Relaxed point defects in Cu2MgSnTe4 (I-42m)

Each is one defect in a periodic cell, named by the atoms that it adds and removes. Nearby atoms may have rearranged, and its site needn't be the most stable one. Unless it was free, the lattice is the bulk crystal's, which may come from another functional.

One interstitial B atom (BCu12Mg6Sn6Te24, charge -1), loosely relaxed in r2SCAN+rVV10:
49
Lattice="3.0986 -9.2959 -6.1495 3.0986 9.2959 -6.1495 9.2959 -3.0986 6.1495" pbc="T T T"
Cu 6.221 -2.978 -9.482
Cu 9.376 -0.228 -9.176
Cu 6.353 2.947 -9.201
Te 7.798 -1.773 -7.842
Te 4.744 1.451 -7.848
Sn 6.319 -0.105 -6.154
Mg 3.197 3.03 -6.178
Sn 6.231 6.136 -6.168
Sn 5.908 -5.787 -6.145
Mg 9.423 -3.283 -6.112
Mg 9.203 3.109 -5.999
Te 14.18 -4.335 -4.645
Te 4.657 -1.604 -4.494
Te 4.892 -7.807 -4.378
Te 7.854 -4.7 -4.356
Te 10.917 -1.609 -4.438
Te 4.689 4.609 -4.414
Te 10.092 -7.902 -4.259
Te 7.696 1.507 -4.326
Cu 12.472 -3.153 -3.105
Cu 6.265 -3.099 -3.124
Cu 3.129 0.012 -3.144
Cu 9.394 -0.009 -3.126
Cu 9.344 6.039 -3.044
Cu 6.176 3.07 -2.943
Cu 9.015 -6.182 -2.649
Te 13.424 -7.353 -2.487
Te 11.095 1.48 -1.868
Te 10.885 -10.906 -1.777
Te 1.646 -1.595 -1.792
Te 7.74 -1.466 -1.772
Te 4.725 -4.677 -1.733
Te 10.826 -4.64 -1.729
Te 4.398 1.718 -1.7
Te 7.924 4.43 -1.611
Te 7.542 -7.882 -1.474
Mg 5.927 -0.012 -0.245
Mg 12.422 -6.226 -0.123
Sn 9.234 -3.086 -0.08
Mg 0.321 0.201 -0.131
Sn 9.38 -9.341 0.011
Sn 9.75 3.006 0.043
Te 10.812 -1.576 1.63
Te 11.078 -7.867 1.653
Te 7.856 -4.714 1.718
Te 4.74 -1.686 1.694
B 9.078 1.861 1.85
Cu 8.983 -0.083 2.685
Cu 9.523 -6.272 2.916

One interstitial B atom (BCu12Mg6Sn6Te24, atomic moments summing to 0.7 μB), relaxed in r2SCAN+rVV10:
49
Lattice="3.0986 -9.2959 -6.1495 3.0986 9.2959 -6.1495 9.2959 -3.0986 6.1495" pbc="T T T"
Cu 5.961 -3.476 -9.462
Cu 9.2 -0.139 -9.214
Cu 6.196 3.091 -9.22
Te 7.664 -1.779 -7.938
Te 4.696 1.471 -7.912
Te 4.462 -4.592 -7.692
Mg 9.424 -3.239 -6.303
Mg 3.309 3.191 -6.295
Sn 6.3 -0.048 -6.197
Sn 6.223 -6.229 -6.087
Te 7.634 -4.484 -4.474
Te 10.82 -1.564 -4.507
Te 4.531 -1.376 -4.463
Te 4.81 4.616 -4.455
Te 4.637 -7.77 -4.405
Te 10.537 -7.665 -4.386
Te 14 -4.518 -4.418
Te 7.752 1.585 -4.439
Cu 12.344 -3.084 -3.1
Cu 6.047 -2.978 -3.124
Cu 9.311 0.003 -3.149
Cu 8.996 -6.102 -3.049
Cu 3.089 0.2 -2.982
Cu 9.235 6.097 -2.988
Cu 6.398 3.181 -2.943
Te 10.796 -10.828 -1.755
Te 10.682 -4.577 -1.826
Te 1.547 -1.475 -1.79
Te 7.674 -1.47 -1.804
Te 10.962 1.494 -1.841
Te 7.581 -7.777 -1.715
Te 4.61 -4.599 -1.747
Te 4.724 1.661 -1.708
Te 8.052 4.413 -1.473
Sn 9.254 -9.246 -0.027
Mg 6.167 -6.113 0.007
Mg 12.148 -5.92 0.031
Sn 3.121 -2.99 -0.025
Sn 9.268 -2.926 0.012
Mg 6.149 -0.031 -0.021
Sn 9.783 2.564 0.492
Te 10.88 -7.748 1.684
Te 7.736 -4.602 1.711
Te 4.676 -1.572 1.763
Te 11.007 -1.123 1.821
B 10.771 1.169 2.22
Cu 9.335 -6.157 2.974
Cu 9.094 0.187 3.102
Mg 9.291 -3.053 6.09

One interstitial B atom (BCu12Mg6Sn6Te24, charge +2, atomic moments summing to 0.6 μB), loosely relaxed in r2SCAN+rVV10:
49
Lattice="3.0986 -9.2959 -6.1495 3.0986 9.2959 -6.1495 9.2959 -3.0986 6.1495" pbc="T T T"
Cu 6.239 -3.027 -9.215
Cu 6.21 3.039 -9.199
Te 4.708 -4.58 -7.89
Te 7.795 -1.524 -7.863
Te 4.683 1.52 -7.836
Sn 6.183 -6.215 -6.182
Mg 9.231 3.047 -6.165
Mg 9.314 -3.027 -6.115
Sn 6.247 -0.016 -6.119
Mg 3.375 3.048 -6.012
Te 7.788 -4.699 -4.503
Te 4.63 -1.586 -4.474
Te 4.664 -7.743 -4.426
Te 14.038 -4.526 -4.37
Te 10.869 -1.506 -4.378
Te 7.759 1.537 -4.366
Te 4.721 4.771 -4.399
Cu 6.15 -3.224 -3.192
Cu 6.212 -9.305 -3.113
Cu 12.408 -3.063 -3.059
Cu 6.272 3.187 -3.121
Cu 9.212 -6.195 -3.009
Cu 9.161 -0.146 -3.047
Cu 3.298 -0.158 -2.877
Te 10.881 -10.715 -1.802
Te 4.632 -4.686 -1.753
Te 10.917 -4.745 -1.828
Te 7.66 -1.747 -1.774
Te 4.672 1.649 -1.82
Te 7.735 4.812 -1.8
Te 7.7 -7.754 -1.728
Te 1.513 -1.506 -1.683
Te 10.369 1.064 -1.048
Mg 6.149 -0.049 -0.204
Sn 9.219 -3.351 -0.097
Mg 12.378 -12.264 -0.039
Sn 9.278 -9.259 -0.007
Mg 12.377 -6.244 -0.022
Sn 3.167 -3.06 -0.044
Sn 9.278 3.455 0.019
B 9.645 0.295 0.903
Te 7.706 1.575 1.543
Te 10.722 -1.565 1.619
Te 10.889 -7.801 1.741
Te 4.69 -1.472 1.662
Te 7.624 -4.733 1.77
Cu 9.603 -5.928 2.711
Cu 6.239 -2.979 3.026
Cu 9.349 0.178 2.962

One interstitial Zn atom (Cu12Mg6Sn6Te24Zn, charge -2), relaxed in r2SCAN+rVV10:
49
Lattice="3.0986 -9.2959 -6.1495 3.0986 9.2959 -6.1495 9.2959 -3.0986 6.1495" pbc="T T T"
Cu 6.165 -3 -9.213
Te 4.602 -4.674 -8.027
Te 7.875 -1.614 -7.85
Te 4.645 1.65 -7.82
Sn 6.116 -6.173 -6.193
Sn 6.278 0.025 -6.243
Sn 6.243 6.191 -6.074
Mg 9.161 -3.02 -5.893
Mg 9.403 3.144 -5.929
Mg 3.168 2.753 -5.836
Te 14.001 -4.561 -4.511
Te 4.646 -1.555 -4.533
Te 4.649 -7.756 -4.397
Te 10.89 -1.513 -4.41
Te 7.722 1.602 -4.385
Te 4.544 4.7 -4.449
Te 7.674 -4.724 -4.343
Cu 9.36 -6.212 -3.062
Cu 6.117 -3.088 -3.111
Cu 12.527 -3.002 -3.134
Cu 3.158 -0.101 -3.057
Cu 9.342 0.068 -3.109
Cu 6.147 3.2 -3.13
Cu 6.258 -9.257 -3.041
Cu 3.175 -6.16 -3.011
Cu 12.551 2.955 -2.962
Cu 9.148 6.34 -2.895
Te 11.001 -4.654 -1.89
Te 10.877 -10.756 -1.761
Te 7.717 -1.447 -1.766
Te 4.569 1.621 -1.826
Te 7.786 -7.678 -1.652
Te 1.605 -1.583 -1.669
Te 7.289 5.003 -1.712
Te 4.751 -4.651 -1.608
Te 11.164 1.106 -1.584
Sn 9.495 3.446 -0.626
Mg 12.415 -6.18 -0.145
Sn 8.857 -3.725 -0.098
Mg 6.132 0.114 -0.134
Sn 9.349 -9.272 0.027
Zn 9.344 -0.081 0.002
Mg 0.018 0.047 -0.029
Te 7.834 1.697 1.392
Te 10.586 -1.941 1.622
Te 10.973 -7.706 1.7
Te 4.723 -1.429 1.671
Te 7.471 -4.947 2.425
Cu 9.25 0 2.752

One interstitial Zn atom (Cu12Mg6Sn6Te24Zn, charge -1, atomic moments summing to 0.7 μB), relaxed in r2SCAN+rVV10:
49
Lattice="3.0986 -9.2959 -6.1495 3.0986 9.2959 -6.1495 9.2959 -3.0986 6.1495" pbc="T T T"
Cu 6.15 -3.009 -9.254
Te 4.607 -4.685 -8.048
Te 7.77 -1.532 -7.875
Te 4.695 1.597 -7.839
Sn 6.141 -6.158 -6.209
Sn 6.253 0.024 -6.161
Sn 6.246 6.204 -6.082
Mg 9.123 -2.977 -5.968
Mg 3.196 2.781 -5.884
Mg 9.413 3.149 -5.908
Te 13.98 -4.548 -4.526
Te 4.636 -1.576 -4.508
Te 4.662 -7.726 -4.423
Te 7.705 -4.71 -4.37
Te 10.87 -1.517 -4.428
Te 7.744 1.571 -4.356
Te 4.574 4.7 -4.442
Te 10.543 4.354 -3.655
Cu 9.375 -6.215 -3.087
Cu 6.123 -3.124 -3.116
Cu 12.497 -3.007 -3.126
Cu 9.314 0.002 -3.05
Cu 6.151 3.168 -3.132
Cu 6.234 -9.219 -3.022
Cu 3.192 -6.163 -3.01
Cu 3.151 -0.111 -3.038
Cu 12.568 2.955 -3.022
Cu 9.09 6.358 -2.894
Te 10.982 -4.647 -1.876
Te 10.851 -10.741 -1.785
Te 4.583 1.594 -1.815
Te 7.788 -7.656 -1.657
Te 1.584 -1.595 -1.671
Te 7.724 -1.544 -1.699
Te 7.321 4.922 -1.693
Te 4.752 -4.659 -1.592
Te 11.115 1.155 -1.592
Sn 9.563 3.503 -0.643
Mg 12.423 -6.199 -0.159
Mg 6.144 0.101 -0.098
Mg 12.416 -12.311 -0.048
Sn 9.335 -9.264 0.018
Sn 8.917 -3.741 -0.026
Zn 9.345 -0.102 0.003
Te 7.879 1.742 1.35
Te 10.628 -1.911 1.628
Te 10.984 -7.731 1.69
Te 4.68 -1.416 1.697
Cu 9.245 0.014 2.728

One interstitial Zn atom (Cu12Mg6Sn6Te24Zn, charge +1, atomic moments summing to 0.7 μB), relaxed in r2SCAN+rVV10:
49
Lattice="3.0986 -9.2959 -6.1495 3.0986 9.2959 -6.1495 9.2959 -3.0986 6.1495" pbc="T T T"
Cu 6.202 -3.075 -9.199
Cu 9.287 0.006 -9.222
Cu 6.216 3.089 -9.206
Te 4.634 -4.65 -7.935
Te 7.741 -1.522 -7.858
Te 4.674 1.554 -7.857
Mg 3.128 -9.204 -6.196
Sn 6.173 -6.18 -6.184
Mg 9.283 -3.017 -6.103
Sn 6.205 0.006 -6.112
Mg 3.241 3.118 -6.1
Mg 9.275 3.055 -6.125
Te 7.764 -4.657 -4.459
Te 4.606 -1.561 -4.453
Te 4.664 -7.726 -4.42
Te 14.053 -4.553 -4.408
Te 10.845 -1.508 -4.359
Te 7.757 1.534 -4.376
Te 4.687 4.722 -4.396
Cu 6.109 -3.184 -3.187
Cu 9.224 -6.206 -3.051
Cu 12.438 -3.066 -3.104
Cu 6.216 3.122 -3.112
Cu 3.126 -0.07 -3.009
Cu 9.271 6.235 -3.032
Cu 9.265 -0.01 -2.937
Te 10.996 -4.808 -1.892
Te 10.853 -10.797 -1.771
Te 4.614 1.598 -1.796
Te 7.732 -7.759 -1.714
Te 4.658 -4.667 -1.699
Te 1.518 -1.559 -1.709
Te 7.672 -1.61 -1.694
Te 7.664 4.729 -1.726
Te 10.841 1.575 -1.615
Mg 6.059 0.012 -0.092
Sn 9.305 -9.289 0.015
Mg 12.407 -6.254 -0.033
Sn 9.286 -3.446 -0.033
Sn 3.138 -3.06 0.004
Zn 9.278 -0.104 -0.042
Sn 9.32 3.345 0.004
Te 10.865 -1.584 1.627
Te 7.756 1.571 1.575
Te 10.877 -7.763 1.74
Te 4.666 -1.506 1.74
Te 7.609 -4.777 1.872
Cu 9.313 0.007 2.939
Cu 9.358 -6.201 3.024

One interstitial Zn atom (Cu32Mg16Sn16Te64Zn, charge +2), relaxed in r2SCAN+rVV10:
129
Lattice="0 -12.3945 -12.2989 -12.3945 0 -12.2989 12.3945 0 -12.2989" pbc="T T T"
Te -1.574 -10.813 -32.453
Mg 3.09 -9.302 -30.76
Mg -3.103 -9.274 -30.708
Te 1.542 -10.873 -29.051
Te -4.635 -10.893 -29.046
Te -1.605 -7.706 -28.945
Cu -0.005 -9.309 -27.741
Cu -3.121 -6.207 -27.424
Te -1.498 -10.941 -26.428
Te 4.646 -10.848 -26.372
Te 1.587 -7.786 -26.396
Te -7.758 -10.893 -26.304
Te -4.715 -7.841 -26.21
Te -1.516 -4.58 -26.222
Mg 6.18 -12.352 -24.623
Sn -3.106 -9.584 -24.625
Sn 3.122 -9.31 -24.62
Zn -3.124 -6.209 -24.611
Mg 0.178 -6.222 -24.627
Mg 6.198 -6.214 -24.603
Te -1.511 -7.853 -23.015
Te -4.712 -4.555 -23.01
Te 1.543 -10.885 -22.931
Te -10.856 -10.844 -22.86
Te 7.739 -10.848 -22.883
Te 4.662 -7.769 -22.877
Te 1.581 -4.654 -22.861
Te -4.703 -10.941 -22.811
Te -7.797 -7.788 -22.848
Te -1.508 -1.489 -22.816
Cu -3.107 -6.205 -21.806
Cu 9.294 -12.359 -21.517
Cu -6.211 -9.322 -21.516
Cu 6.207 -9.309 -21.519
Cu 12.373 -9.302 -21.526
Cu 3.145 -6.209 -21.533
Cu 9.29 -6.217 -21.528
Cu 0.004 -3.118 -21.525
Cu 6.198 -3.125 -21.536
Cu 0.107 -9.424 -21.409
Te -4.619 -7.719 -20.297
Te -1.595 -4.703 -20.292
Te -7.765 -10.864 -20.188
Te -1.579 -10.887 -20.185
Te 4.632 -10.851 -20.195
Te -10.887 -7.762 -20.155
Te 7.761 -7.775 -20.177
Te 1.568 -7.748 -20.2
Te -7.784 -4.676 -20.195
Te 4.672 -4.668 -20.161
Te 1.547 -1.562 -20.195
Te -4.637 -1.547 -20.183
Mg -3.12 -9.271 -18.517
Mg 3.086 -9.32 -18.458
Sn -6.161 -6.198 -18.506
Sn -0.05 -6.231 -18.505
Mg -3.102 -3.159 -18.51
Mg 3.086 -3.125 -18.47
Sn -0.024 -0.02 -18.477
Sn 6.22 -6.232 -18.439
Sn 12.345 -6.202 -18.44
Mg 9.268 -3.153 -18.419
Te -4.657 -10.808 -16.782
Te -7.714 -7.755 -16.787
Te -1.578 -7.774 -16.757
Te 1.505 -4.678 -16.784
Te -1.565 -1.612 -16.782
Te 4.623 -1.553 -16.753
Te 1.545 -10.859 -16.726
Te 4.618 -7.753 -16.729
Te -10.835 -4.69 -16.732
Te -4.634 -4.666 -16.749
Te -7.756 -1.578 -16.726
Te 7.762 -4.709 -16.65
Cu 6.073 -9.435 -15.52
Cu -3.116 -12.343 -15.424
Cu -6.197 -9.292 -15.397
Cu -0.019 -9.303 -15.412
Cu -9.244 -6.224 -15.415
Cu -3.1 -6.22 -15.398
Cu 3.043 -6.214 -15.412
Cu -6.187 -3.125 -15.408
Cu -0.02 -3.137 -15.415
Cu 6.171 -3.108 -15.428
Cu -3.097 -0.079 -15.418
Cu 3.089 -0.011 -15.387
Te -7.727 -4.673 -14.052
Te 4.598 -4.649 -14.087
Te 1.534 -1.582 -14.08
Te 7.677 -1.48 -14.131
Te -1.555 -10.848 -14.042
Te 1.514 -7.753 -14.048
Te -4.66 -7.747 -14.045
Te -1.548 -4.683 -14.049
Te -4.657 -1.577 -14.04
Te -10.861 -1.548 -14.015
Mg 0.006 -12.354 -12.304
Sn -3.109 -9.293 -12.316
Sn 3.058 -9.31 -12.322
Mg -0.023 -6.217 -12.301
Mg 5.991 -6.2 -12.299
Sn -9.278 -3.121 -12.327
Sn -3.106 -3.143 -12.32
Sn 3.052 -3.125 -12.324
Sn 9.282 -2.836 -12.327
Mg -6.218 -0.074 -12.299
Mg 0.002 -0.077 -12.328
Te -1.561 -7.759 -10.576
Te -4.654 -4.676 -10.577
Te 1.524 -4.67 -10.575
Te -7.758 -1.584 -10.568
Te -1.553 -1.589 -10.593
Te 4.628 -1.542 -10.637
Cu 3.043 -6.227 -9.224
Cu -0.016 -3.128 -9.223
Cu -3.103 -0.08 -9.224
Cu -9.302 -0.016 -9.244
Cu 3.091 -0.018 -9.234
Cu 6.061 -2.993 -9.113
Te -1.582 -4.653 -7.879
Te -4.649 -1.61 -7.861
Te 1.551 -1.582 -7.895
Mg 3.089 -3.114 -6.153
Sn -6.195 -0.014 -6.172
Sn 0.022 -0.018 -6.167
Sn 6.158 -0.021 -6.167
Te -1.589 -1.537 -4.453
Cu 0.099 -3.005 -3.244
Cu 3.092 -0.025 -3.098

One interstitial Zn atom (Cu32Mg16Sn16Te64Zn), relaxed in r2SCAN+rVV10:
129
Lattice="0 -12.3945 -12.2989 -12.3945 0 -12.2989 12.3945 0 -12.2989" pbc="T T T"
Cu -3.029 -12.39 -33.839
Cu -0.011 -9.377 -33.828
Te -1.582 -10.823 -32.406
Mg -3.106 -9.28 -30.686
Te -4.686 -10.853 -29.028
Te 1.551 -10.834 -29.026
Te -1.527 -7.705 -29.029
Cu -3.112 -12.387 -27.698
Cu 3.095 -12.382 -27.683
Cu 0.002 -9.275 -27.693
Cu 6.18 -9.291 -27.669
Cu 3.086 -6.184 -27.65
Te -1.513 -10.876 -26.372
Te -4.612 -7.768 -26.405
Te -7.806 -10.818 -26.277
Te 4.646 -10.847 -26.321
Te 1.518 -7.721 -26.304
Te -1.569 -4.583 -26.278
Sn -3.066 -9.32 -24.66
Mg -6.245 -12.356 -24.593
Sn 3.102 -9.278 -24.608
Mg -0.024 -6.136 -24.597
Te -7.621 -7.778 -22.966
Te -4.626 -4.765 -22.96
Te -10.992 -11.034 -22.877
Te -4.576 -10.879 -22.867
Te 1.588 -10.882 -22.894
Te 7.782 -10.874 -22.896
Te -1.509 -7.803 -22.872
Te 4.682 -7.761 -22.877
Te 1.577 -4.651 -22.869
Te -1.361 -1.406 -22.881
Zn -4.869 -7.527 -22.594
Cu -9.172 -6.266 -21.569
Cu -6.154 -3.198 -21.574
Cu 0.051 -9.346 -21.525
Cu 6.24 -9.327 -21.549
Cu 3.136 -6.21 -21.535
Cu 0.041 -3.082 -21.539
Cu 3.081 -0.034 -21.534
Cu -6.101 -9.346 -21.432
Cu -3.055 -6.284 -21.449
Te -10.788 -7.81 -20.268
Te -4.597 -1.601 -20.27
Te -7.758 -10.853 -20.206
Te -1.492 -10.902 -20.179
Te 4.679 -10.872 -20.208
Te 1.58 -7.764 -20.201
Te 7.788 -7.774 -20.196
Te -7.733 -4.665 -20.175
Te 4.659 -4.652 -20.174
Te -1.544 -4.629 -20.214
Te 1.583 -1.58 -20.123
Te -4.555 -7.837 -19.871
Mg -9.294 -9.307 -18.464
Mg 3.138 -9.321 -18.48
Sn -12.327 -6.251 -18.507
Sn 0.013 -6.201 -18.494
Sn 6.23 -6.218 -18.475
Mg -3.094 -3.094 -18.474
Sn -6.143 -0.048 -18.51
Sn -6.241 -6.152 -18.365
Mg -9.265 -3.122 -18.437
Mg 3.125 -3.121 -18.423
Sn 0.003 -0.006 -18.446
Mg -2.923 -9.472 -18.306
Te 1.582 -10.861 -16.766
Te -10.841 -4.67 -16.751
Te 7.768 -4.64 -16.751
Te -7.715 -1.548 -16.756
Te -4.687 -10.858 -16.723
Te -7.783 -7.758 -16.7
Te 4.654 -7.754 -16.748
Te -1.535 -7.705 -16.729
Te -4.628 -4.613 -16.705
Te 1.522 -4.642 -16.744
Te -1.569 -1.554 -16.732
Te 4.648 -1.523 -16.743
Cu 0.022 -9.296 -15.465
Cu -3.087 -12.393 -15.441
Cu 3.145 -12.379 -15.412
Cu 6.146 -9.311 -15.359
Cu -3.104 -6.186 -15.368
Cu 3.082 -6.21 -15.436
Cu 9.326 -6.14 -15.373
Cu -6.186 -3.073 -15.361
Cu -0.019 -3.095 -15.388
Cu 6.223 -3.071 -15.433
Cu 12.388 -3.129 -15.4
Te -1.546 -10.827 -14.122
Te 1.529 -7.75 -14.095
Te 4.633 -4.622 -14.137
Te -10.786 -1.594 -14.122
Te 1.55 -1.554 -14.054
Te 7.757 -1.52 -14.091
Te -4.646 -7.751 -14.038
Te -7.718 -4.657 -14.027
Te -1.547 -4.65 -14.024
Te -4.662 -1.507 -14.003
Mg 6.176 -6.173 -12.47
Sn -3.074 -9.317 -12.33
Mg -6.177 -6.202 -12.302
Mg 0.014 -6.228 -12.34
Sn -9.281 -3.099 -12.314
Sn -3.106 -3.097 -12.311
Sn 3.114 -3.115 -12.341
Mg 0.016 -0.01 -12.321
Mg 6.228 -0.008 -12.339
Sn 2.937 -9.324 -12.217
Sn 9.324 -2.944 -12.215
Te -1.513 -7.784 -10.597
Te -4.624 -4.67 -10.573
Te 1.622 -4.724 -10.613
Te -7.735 -1.562 -10.568
Te -1.487 -1.6 -10.596
Te 4.709 -1.607 -10.616
Cu -3.054 -6.229 -9.255
Cu 0.074 -3.179 -9.27
Cu 3.16 -0.043 -9.275
Cu -6.181 -3.122 -9.241
Cu -3.024 -0.065 -9.235
Te -1.504 -4.68 -7.903
Te -4.616 -1.579 -7.901
Te 1.619 -1.612 -7.929
Mg -3.047 -3.126 -6.177
Sn 0.079 -0.073 -6.182
Sn -6.182 -0.016 -6.191
Te -1.525 -1.562 -4.452
Mg 0.025 -0.023 -0.187
